Relaxed surfaces of Ho3Sr2Ir4Ge10 (P4/mbm)

Miller indices refer to the conventional cell with roughly a = 13.1 Å, c = 4.4 Å. A slab's termination, or an adsorbate's site, needn't be the most stable one. Unless it was free, the lattice is the bulk crystal's, which may come from another functional.

A (110) slab (40 Ge, 12 Ho, 16 Ir and 8 Sr atoms), relaxed in r2SCAN with the first 38 atoms held:
76
Lattice="4.4118 0 0 0 18.4668 0 0 0 32.6088" pbc="T T F"
Ge 0 12.592 11.935
Ge 0 15.108 11.935
Ho 0 0 12.317
Ho 0 9.233 12.317
Ge 0 3.359 12.698
Ge 0 5.875 12.698
Ge 2.206 10.75 13.644
Ge 2.206 16.95 13.644
Ho 2.206 13.85 13.702
Ge 2.206 1.327 13.834
Ge 2.206 7.906 13.834
Ir 0 11.675 14.287
Ir 0 16.025 14.287
Ir 0 1.97 14.758
Ir 0 7.263 14.758
Sr 2.206 4.617 14.857
Ge 0 13.85 15.597
Ge 0 9.615 15.675
Ge 0 18.085 15.675
Ho 2.206 1.386 16.933
Ge 0 3.28 16.933
Ge 0 5.953 16.933
Ho 2.206 7.848 16.933
Sr 2.206 11.774 16.933
Sr 2.206 15.927 16.933
Ge 0 9.615 18.191
Ge 0 18.085 18.191
Ge 0 13.85 18.27
Sr 2.206 4.617 19.01
Ir 0 1.97 19.108
Ir 0 7.263 19.108
Ir 0 11.675 19.58
Ir 0 16.025 19.58
Ge 2.206 1.327 20.033
Ge 2.206 7.906 20.033
Ge 2.206 10.75 20.223
Ho 2.206 13.85 20.165
Ge 2.206 16.95 20.223
Sr 2.206 2.534 7.816
Sr 2.206 6.699 7.816
Ge 0 12.62 7.784
Ge 0 15.08 7.784
Ho 2.206 10.7 7.861
Ho 2.206 17 7.861
Ge 0 0.404 8.777
Ge 0 8.829 8.777
Ge 0 4.617 8.967
Sr 2.206 13.85 9.826
Ir 0 11.191 9.888
Ir 0 16.509 9.888
Ir 0 2.432 10.357
Ir 0 6.802 10.357
Ge 2.206 10.561 10.836
Ge 2.206 17.14 10.836
Ge 2.206 1.486 10.944
Ho 2.206 4.617 10.894
Ge 2.206 7.747 10.944
Ge 0 3.369 21.147
Ge 0 5.864 21.147
Ho 0 0.006 21.474
Ho 0 9.227 21.474
Ge 0 12.619 21.917
Ge 0 15.081 21.917
Ge 2.206 1.513 22.884
Ho 2.206 4.617 22.86
Ge 2.206 7.72 22.884
Ge 2.206 10.515 23.111
Ge 2.206 17.186 23.111
Ir 0 2.501 23.502
Ir 0 6.733 23.502
Ir 0 11.127 23.821
Ir 0 16.573 23.821
Sr 2.206 13.85 24.196
Ge 0 0.365 24.668
Ge 0 4.617 24.655
Ge 0 8.869 24.668

A (301) slab (80 Ge, 24 Ho, 32 Ir and 16 Sr atoms), relaxed in r2SCAN:
152
Lattice="13.058 0 0 0 18.5926 0 0 0 29.108" pbc="T T F"
Ge 6.402 16.811 7.876
Ge 7.552 7.031 8.529
Ir 6.205 0.549 8.631
Sr 8.087 3.759 8.581
Ge 8.578 0.457 9.072
Ho 8.811 9.662 9.147
Ge 8.915 12.796 9.097
Ge 8.428 15.647 9.075
Ir 9.82 6.594 9.195
Ge 0.192 9.324 9.183
Ho 4.439 3.094 9.29
Ge 4.66 15.429 9.258
Ge 4 0.032 9.376
Ho 0.016 6.385 9.413
Sr 4.975 9.046 9.527
Ge 4.712 12.684 9.472
Ge 5.687 5.725 9.626
Ir 3.197 6.058 9.664
Ir 6.894 11.77 10.009
Sr 11.517 14.565 10.05
Ir 0.304 11.548 10.194
Ge 12.075 17.761 10.21
Ge 10.914 11.374 10.299
Ge 10.576 4.717 10.434
Ir 9.692 17.316 10.446
Ge 11.084 8.126 10.525
Ge 6.685 14.228 10.543
Ge 1.942 4.247 10.609
Ho 10.779 1.723 10.653
Ge 2.015 7.9 10.712
Ho 2.264 13.967 10.653
Ge 6.534 1.557 10.817
Ge 2.54 11.035 10.948
Ir 3.384 16.825 10.873
Ho 6.524 17.197 10.923
Sr 1.437 1.114 11.1
Ge 0.887 16.467 11.289
Ir 12.718 4.136 11.431
Ir 6.193 3.89 11.46
Ge 7.431 10.028 11.639
Sr 8.051 6.806 11.752
Ge 8.663 3.589 11.859
Ir 9.9 9.673 12.019
Ge 8.596 0.194 12.148
Ge 3.833 3.104 12.162
Ho 4.231 6.2 12.17
Ge 12.948 6.477 12.19
Ho 8.785 12.588 12.188
Ge 9.145 15.676 12.228
Ge 4.445 0.071 12.262
Ho 13.036 9.45 12.331
Ge 0.067 12.445 12.392
Ir 3.143 9.202 12.455
Ge 4.407 15.24 12.518
Sr 5.049 12.033 12.772
Ge 5.576 8.744 12.914
Ir 6.848 14.93 12.949
Ge 12.135 2.333 13.092
Ir 0.304 14.763 13.086
Sr 11.542 17.693 13.373
Ir 9.642 1.917 13.522
Ge 10.928 14.43 13.455
Ho 10.776 4.849 13.666
Ge 11.012 11.094 13.724
Ge 2.607 13.964 13.734
Ge 6.64 17.269 13.743
Ho 6.511 1.696 13.756
Ge 6.387 4.687 13.814
Ge 10.426 8.006 13.813
Ho 2.281 17.1 13.787
Ge 2.015 10.901 13.908
Ir 3.389 1.453 13.988
Ge 2.137 7.585 14.106
Sr 1.485 4.29 14.208
Ge 0.935 1.029 14.415
Ir 12.739 7.238 14.477
Ir 6.21 7.02 14.631
Ge 7.464 13.229 14.693
Sr 8.014 9.968 14.9
Ge 8.666 6.673 15.002
Ir 9.918 12.805 15.12
Ge 8.544 3.357 15.2
Ge 3.897 6.252 15.295
Ge 12.916 9.571 15.294
Ho 8.81 15.75 15.321
Ge 9.136 0.293 15.374
Ge 4.483 3.164 15.384
Ho 4.247 9.409 15.442
Ho 13.04 12.562 15.352
Ge 0.111 15.581 15.365
Ir 3.113 12.341 15.586
Sr 5.013 15.158 15.735
Ge 4.399 18.421 15.653
Ge 5.606 11.925 16.016
Ir 6.833 18.088 16.022
Ge 12.105 5.514 16.194
Ir 0.319 17.92 16.159
Sr 11.578 2.224 16.336
Ge 10.936 17.61 16.59
Ge 6.596 1.813 16.716
Ir 9.672 5.056 16.653
Ho 6.507 4.808 16.777
Ge 10.974 14.187 16.846
Ho 2.256 1.67 16.92
Ge 6.419 7.781 16.918
Ho 10.76 8.057 16.938
Ge 10.362 11.154 16.946
Ge 2.616 17.174 16.88
Ge 2.067 14.063 16.96
Ir 3.371 4.585 17.089
Ge 2.134 10.669 17.249
Sr 1.522 7.452 17.356
Ge 0.902 4.23 17.469
Ir 12.722 10.368 17.648
Ir 6.189 10.122 17.677
Ge 7.416 16.383 17.819
Sr 7.966 13.144 18.008
Ge 9.069 3.223 18.16
Ho 13.053 15.654 18.185
Ir 9.913 16.026 18.235
Ge 0.005 12.701 18.291
Ge 8.544 6.358 18.396
Ho 8.793 0.29 18.455
Ge 8.471 10.011 18.499
Ho 4.25 12.535 18.455
Ge 0.156 0.03 18.565
Ge 4.555 6.132 18.583
Ge 4.047 9.541 18.674
Ir 3.163 15.534 18.662
Ge 4.385 2.884 18.809
Ir 6.833 2.71 18.914
Ge 5.546 15.09 18.898
Ir 0.365 2.488 19.099
Sr 4.988 18.286 19.058
Ir 9.726 8.2 19.444
Ge 12.216 8.532 19.482
Ge 11.241 1.574 19.636
Sr 11.504 5.212 19.581
Ho 6.545 7.873 19.695
Ge 10.529 14.225 19.732
Ho 10.968 11.163 19.818
Ge 11.189 17.422 19.85
Ge 6.721 4.934 19.925
Ir 3.291 7.664 19.913
Ge 2.386 1.462 20.011
Ho 2.282 4.596 19.961
Ge 2.049 13.801 20.036
Ge 1.899 17.204 20.033
Sr 1.558 10.499 20.527
Ir 12.734 13.708 20.477
Ge 1.023 7.227 20.579
Ge 12.931 16.04 21.232

A (211) slab (60 Ge, 18 Ho, 24 Ir and 12 Sr atoms), relaxed in r2SCAN with the first 44 atoms held:
114
Lattice="13.7831 0 0 -2.8243 15.5045 0 0 0 27.1688" pbc="T T F"
Ge -0.045 10.795 11.439
Ge 10.126 3.917 11.629
Ge 7.239 15.146 11.576
Ho 4.82 9.079 11.725
Ge 12.052 8.99 11.919
Ge -0.662 14.053 11.871
Ge 0.856 1.451 12.253
Ho 8.088 1.665 12.253
Ir 3.045 2.705 12.329
Ho 9.547 6.76 12.341
Ir 2.265 10.816 12.352
Ho 11.005 11.856 12.428
Ge 4.455 12.069 12.429
Ge 7.041 4.531 12.763
Ge 3.148 14.973 12.81
Ho 0.491 4.442 12.957
Ge 8.968 9.604 13.053
Ge 9.03 13.88 13.105
Ge 5.356 2.726 13.242
Ir 12.502 7.018 13.361
Ir -2.419 14.82 13.44
Sr 4.046 5.777 13.528
Ge 6.935 7.653 13.486
Ge 1.37 12.842 13.461
Sr 11.644 1.625 13.705
Ge 2.845 8.846 13.846
Ir 9.231 4.076 13.933
Ge 6.14 10.878 13.867
Ho 3.361 0.135 14.101
Ge 11.541 4.896 14.334
Ir 8.451 11.699 14.269
Ge 1.054 6.928 14.356
Sr 6.037 14.149 14.497
Ge 2.528 2.932 14.74
Ge 10.746 8.121 14.715
Sr -0.148 9.997 14.673
Ir 6.317 0.954 14.762
Ir 5.179 8.756 14.84
Ge -1.457 13.049 14.959
Ge 8.651 1.895 15.096
Ge 8.714 6.17 15.149
Ho 3.408 11.332 15.245
Ge 0.75 0.802 15.391
Ge 10.64 11.243 15.439
Ge 2.395 13.792 7.835
Ge 0.924 11.704 8.458
Ir 4.293 0.28 8.903
Ge -0.606 14.656 8.929
Ho 8.817 0.116 8.984
Ho -1.514 9.804 8.999
Ho 11.254 4.591 9.129
Ge 8.727 2.972 9.25
Ge 4.337 12.794 9.225
Ge 10.47 7.346 9.408
Ho 2.019 2.19 9.558
Ge 10.337 11.669 9.686
Sr 5.571 3.597 9.902
Ge 8.415 5.42 9.914
Ge 2.859 10.722 9.902
Ir -1.027 12.487 9.904
Ge 6.343 0.616 10.188
Ir 0.178 4.656 10.181
Sr 10.178 14.833 10.195
Ir 10.611 1.793 10.472
Ge 12.958 2.489 10.526
Ge 4.333 6.514 10.485
Ge 7.578 8.677 10.72
Ir 9.91 9.373 10.719
Ge 2.603 4.732 10.753
Ho 1.864 13.41 10.771
Sr 7.394 11.899 10.895
Sr 1.362 7.789 11.043
Ge 12.284 6.093 11.165
Ir 4.906 14.202 11.214
Ge 3.941 0.718 11.273
Ir 6.638 6.471 11.284
Ho 6.655 3.918 15.744
Ho 8.139 8.981 15.695
Ir 1.639 4.951 15.8
Ir 0.852 13.039 15.85
Ge -0.542 3.759 16.019
Ho 9.568 14.131 15.991
Ge 3.089 14.32 15.997
Ge 5.601 6.743 16.224
Ge 4.539 1.669 16.271
Ho -0.892 6.69 16.448
Ge 7.546 11.741 16.59
Ge -0.185 15.048 16.806
Ge 10.413 0.711 16.906
Ir 12.746 1.506 16.862
Ge 3.836 4.971 16.909
Ir 11.092 9.308 16.896
Ge 5.618 9.907 17.088
Sr 10.233 3.909 17.225
Sr 2.691 8.022 17.182
Ir 7.764 6.447 17.442
Ge 1.255 11.078 17.425
Ho 1.986 2.432 17.517
Ge 10.123 7.118 17.488
Ge 4.763 13.174 17.627
Ir 7.029 13.957 17.558
Ge -0.398 9.234 17.754
Ir 3.628 11.081 17.929
Sr 7.362 0.917 18.04
Ir 4.951 3.147 18.141
Ge 9.241 10.301 18.222
Sr -1.743 12.237 18.338
Ge 0.011 0.07 18.494
Ge 6.629 4.738 18.622
Ge 7.344 8.586 18.562
Ho 1.831 13.655 18.582
Ge 8.782 12.842 18.76
Ir -0.494 15.412 19.099
Ge 4.274 1.213 19.434

A (201) slab (60 Ge, 18 Ho, 24 Ir and 12 Sr atoms), relaxed in r2SCAN:
114
Lattice="13.058 0 0 0 15.7596 0 0 0 26.2161" pbc="T T F"
Ge 11.053 6.932 8.019
Ir 0.344 7.441 7.973
Ge 8.534 14.811 8.019
Ir 6.185 15.321 7.973
Ge 2.464 6.457 8.207
Ge 4.065 14.337 8.207
Sr 8.114 2.476 8.347
Sr 11.473 10.356 8.347
Ge 1.838 2.828 8.353
Ge 4.691 10.708 8.353
Ge 12.602 1.989 8.803
Ge 6.985 9.869 8.803
Ho 4.412 1.664 8.902
Ho 2.117 9.543 8.902
Ge 7.476 5.564 9.074
Ge 12.111 13.444 9.074
Ir 9.863 5.309 9.355
Ir 9.724 13.189 9.355
Ir 3.091 4.619 9.617
Ho 13.012 4.963 9.554
Ir 3.438 12.499 9.617
Ho 6.575 12.842 9.554
Ge 5.58 4.156 9.883
Ge 0.949 12.036 9.883
Ho 10.746 0.118 9.977
Ho 8.841 7.998 9.977
Sr 5.07 7.425 10.26
Ge 13.056 7.859 10.271
Sr 1.459 15.304 10.26
Ge 6.531 15.739 10.271
Ge 10.482 3.146 10.38
Ge 9.105 11.026 10.38
Ge 2.082 2.736 10.976
Ge 4.447 10.616 10.976
Ir 6.215 2.145 11.314
Ir 12.699 2.362 11.319
Ge 2.043 6.105 11.323
Ge 11.029 6.284 11.28
Ir 0.314 10.025 11.314
Ir 6.888 10.242 11.319
Ge 4.486 13.985 11.323
Ge 8.558 14.164 11.28
Ge 8.687 1.818 11.678
Ge 10.9 9.698 11.678
Ge 3.914 1.134 11.758
Ge 2.615 9.014 11.758
Sr 8.041 4.964 12.174
Sr 11.546 12.844 12.174
Ho 4.24 4.292 12.513
Ge 12.901 4.509 12.469
Ho 2.289 12.172 12.513
Ge 6.686 12.389 12.469
Ge 12.125 0.291 12.577
Ge 7.462 8.171 12.577
Ir 9.919 7.703 12.922
Ir 9.668 15.583 12.922
Ho 0 7.41 13.108
Ho 6.529 15.29 13.108
Ir 3.139 7.117 13.294
Ir 3.39 14.997 13.294
Ge 5.596 6.649 13.639
Ge 0.933 14.529 13.639
Ge 6.372 2.431 13.747
Ho 10.769 2.648 13.703
Ge 0.157 10.311 13.747
Ho 8.818 10.528 13.703
Sr 1.512 1.977 14.042
Sr 5.017 9.856 14.042
Ge 2.158 5.122 14.538
Ge 10.443 5.807 14.458
Ge 4.371 13.002 14.538
Ge 9.144 13.686 14.458
Ge 4.5 0.657 14.936
Ge 8.572 0.835 14.894
Ir 6.17 4.578 14.897
Ir 12.744 4.795 14.902
Ge 2.029 8.537 14.936
Ge 11.015 8.715 14.894
Ir 0.359 12.458 14.897
Ir 6.843 12.675 14.902
Ge 8.611 4.205 15.24
Ge 10.976 12.085 15.24
Ge 3.953 3.794 15.837
Ge 2.576 11.674 15.837
Ge 0.002 6.961 15.945
Ge 6.527 14.841 15.945
Sr 7.988 7.396 15.956
Sr 11.599 15.276 15.956
Ho 4.217 6.823 16.239
Ho 2.312 14.703 16.239
Ge 12.108 2.785 16.333
Ge 7.478 10.665 16.333
Ir 9.62 2.321 16.599
Ir 9.967 10.201 16.599
Ho 6.483 1.978 16.662
Ho 0.046 9.858 16.662
Ir 3.334 1.631 16.861
Ir 3.195 9.511 16.861
Ge 0.947 1.377 17.142
Ge 5.582 9.256 17.142
Ho 10.941 5.277 17.314
Ho 8.646 13.157 17.314
Ge 6.073 4.951 17.413
Ge 0.456 12.831 17.413
Ge 8.367 4.112 17.864
Sr 1.585 4.465 17.869
Ge 11.22 11.992 17.864
Sr 4.944 12.345 17.869
Ge 8.993 0.483 18.009
Ge 10.594 8.363 18.009
Ge 4.524 0.009 18.198
Ir 12.714 7.379 18.243
Ge 2.005 7.889 18.198
Ir 6.873 15.259 18.243
